Relaxed structures: P63/mmc V2AlC(10-10) on Pm-3m ZrRu(110)

2 cells of V2AlC(10-10) on 5 of ZrRu(110), with [1-210] along [1-11]; the film is strained by +3.7% and −4.3% in the plane and +0.4% along its normal. The learned potential PET-MAD placed the film on the substrate, for up to three pairs of terminations. DFT then relaxed up to 6 Å on each side of the interface, with the rest of the substrate held and the rest of the film rigid, and the same atoms of each slab alone.

The interface (20 Al, 20 C, 25 Ru, 40 V and 25 Zr atoms), relaxed in r2SCAN+rVV10:
130
Lattice="3.2541 4.602 0 -9.7623 9.204 0 0 0 38.4" pbc="T T F"
Zr -3.247 4.602 7.569
Zr 0.007 4.602 7.569
Zr -9.756 9.204 7.569
Zr -6.502 9.204 7.569
Zr -3.247 9.204 7.569
Ru -1.62 2.298 7.817
Ru -4.874 6.9 7.817
Ru -1.62 6.9 7.817
Ru -8.128 11.502 7.817
Ru -4.874 11.502 7.817
Zr 0.006 2.301 9.885
Ru -1.628 4.6 9.904
Ru 1.626 4.6 9.904
Zr -6.502 6.904 9.885
Zr -3.248 6.904 9.885
Zr 0.006 6.904 9.885
Ru -8.136 9.202 9.904
Ru -4.882 9.202 9.904
Ru -1.628 9.202 9.904
Zr -6.502 11.505 9.885
Zr 0 0 12.224
Ru -1.627 2.301 12.224
Ru 1.627 2.301 12.224
Zr -3.254 4.602 12.224
Zr 0 4.602 12.224
Ru -4.881 6.903 12.224
Ru -1.627 6.903 12.224
Zr -6.508 9.204 12.224
Zr -3.254 9.204 12.224
Ru -4.881 11.505 12.224
Zr -6.509 6.903 14.361
Ru -4.882 9.204 14.369
Ru -4.808 4.57 14.453
Zr -3.176 6.797 14.497
Ru -8.209 9.236 14.453
Zr -6.587 11.611 14.497
Ru -1.593 4.602 14.635
Ru 1.592 4.602 14.635
Zr -0.029 2.331 14.66
Zr 0.029 6.873 14.66
Zr -6.572 9.236 16.497
Zr -3.191 9.172 16.497
Ru -4.865 6.905 16.567
Ru -4.898 11.503 16.566
Ru -1.627 2.301 16.84
Ru -1.674 6.866 16.97
Ru -8.089 11.541 16.97
Zr -3.172 4.544 17.104
Zr 3.171 4.659 17.105
Zr 0 4.602 17.207
Al -6.509 6.902 18.395
Al -4.882 9.203 18.573
V -3.739 6.964 18.847
V -6.024 11.443 18.847
V -7.601 9.157 18.972
V -2.163 9.249 18.972
C -3.538 5.106 19.43
C -1.872 7.381 19.358
C -7.892 11.025 19.359
C -6.226 13.3 19.431
V 0.238 1.23 20.342
V -3.494 3.371 20.342
V 1.864 3.518 20.289
V -1.866 5.685 20.289
Al -5.714 8.01 20.671
Al -4.051 10.397 20.671
Al -0.821 3.454 21.161
Al 0.819 5.748 21.161
V -4.546 5.757 21.204
V -8.473 8.048 21.205
V -2.971 8.079 21.237
V -6.793 10.328 21.238
C -2.776 6.286 22.005
C -1.159 8.587 22.02
C -8.606 9.819 22.021
C -6.989 12.121 22.006
V 1.053 2.368 22.878
V -2.675 4.545 22.886
V 2.673 4.658 22.887
V -1.055 6.835 22.877
Al -6.509 6.903 22.944
Al -4.882 9.204 22.93
Al -1.628 2.301 23.719
Al -0.001 4.602 23.721
V -3.784 6.935 23.664
V -7.608 9.17 23.662
V -2.158 9.236 23.66
V -5.982 11.471 23.666
C -3.662 5.177 24.536
C -2.035 7.478 24.536
C -7.732 10.929 24.538
C -6.105 13.23 24.538
Al -5.692 8.055 25.327
Al -4.065 10.356 25.327
V 0.264 1.187 25.383
V -3.521 3.415 25.382
V 1.891 3.487 25.383
V -1.894 5.716 25.382
Al -0.808 3.454 26.203
V -4.614 5.828 26.165
Al 0.819 5.755 26.203
V -8.402 7.976 26.165
V -2.987 8.129 26.165
V -6.775 10.277 26.165
C -2.855 6.368 27.012
C -1.228 8.669 27.012
C -8.535 9.738 27.012
C -6.908 12.039 27.012
V -2.687 4.586 27.847
Al -6.505 6.902 27.843
V -1.06 6.887 27.847
Al -4.878 9.203 27.843
V 1.062 2.315 27.854
V 2.689 4.616 27.854
Al -1.619 2.303 28.63
Al 0.008 4.604 28.63
V -3.721 6.986 28.662
V -7.657 9.115 28.654
V -2.094 9.287 28.662
V -6.03 11.416 28.654
C -3.697 5.288 29.61
C -2.07 7.589 29.61
C -7.677 10.813 29.607
C -6.05 13.114 29.607
V 0.234 1.148 30.132
V 1.861 3.449 30.132
V -3.472 3.45 30.13
V -1.845 5.751 30.13
Al -0.807 3.451 30.964
Al 0.82 5.752 30.964

The strained slab of P63/mmc V2AlC(10-10) alone (20 Al, 20 C and 40 V atoms), relaxed in r2SCAN+rVV10:
80
Lattice="3.2541 4.602 0 -9.7623 9.204 0 0 0 25.92" pbc="T T F"
Al -6.512 6.903 6.376
Al -4.885 9.204 6.375
V -3.856 6.944 7.306
V -7.541 9.163 7.306
V -2.229 9.245 7.306
V -5.914 11.464 7.306
C -3.614 5.094 7.82
C -1.987 7.395 7.82
C -7.783 11.012 7.82
C -6.156 13.313 7.82
V 0.337 1.2 8.784
V -3.599 3.402 8.785
V 1.964 3.501 8.784
V -1.972 5.702 8.785
Al -5.699 8.053 8.839
Al -4.072 10.354 8.839
Al -0.818 3.451 9.594
V -4.614 5.782 9.614
Al 0.809 5.752 9.594
V -8.412 8.022 9.615
V -2.987 8.083 9.614
V -6.785 10.323 9.615
C -2.839 6.304 10.46
C -1.212 8.605 10.46
C -8.56 9.801 10.461
C -6.933 12.102 10.461
V 1.076 2.359 11.305
V -2.712 4.543 11.305
V 2.703 4.66 11.305
V -1.085 6.844 11.305
Al -6.513 6.903 11.257
Al -4.886 9.204 11.257
Al -1.631 2.301 12.139
Al -0.004 4.602 12.139
V -3.803 6.944 12.095
V -7.597 9.161 12.097
V -2.176 9.245 12.095
V -5.97 11.462 12.097
C -3.666 5.177 12.961
C -2.039 7.478 12.961
C -7.736 10.929 12.962
C -6.109 13.23 12.962
V 0.26 1.187 13.808
V -3.525 3.415 13.807
V 1.887 3.488 13.808
V -1.898 5.716 13.807
Al -5.696 8.055 13.752
Al -4.069 10.356 13.752
Al -0.812 3.454 14.628
V -4.618 5.828 14.59
Al 0.815 5.755 14.628
V -8.406 7.977 14.59
V -2.991 8.129 14.59
V -6.779 10.277 14.59
C -2.859 6.368 15.437
C -1.232 8.669 15.437
C -8.539 9.738 15.437
C -6.912 12.039 15.437
V 1.059 2.316 16.279
V -2.691 4.586 16.272
V 2.686 4.617 16.279
Al -6.509 6.902 16.268
V -1.064 6.887 16.272
Al -4.882 9.203 16.268
Al -1.623 2.303 17.055
Al 0.004 4.604 17.055
V -3.725 6.986 17.087
V -7.661 9.115 17.079
V -2.098 9.287 17.087
V -6.034 11.416 17.079
C -3.701 5.288 18.034
C -2.074 7.589 18.034
C -7.681 10.813 18.032
C -6.054 13.114 18.032
V 0.23 1.148 18.557
V 1.857 3.449 18.557
V -3.476 3.45 18.555
V -1.849 5.751 18.555
Al -0.811 3.451 19.389
Al 0.815 5.752 19.389
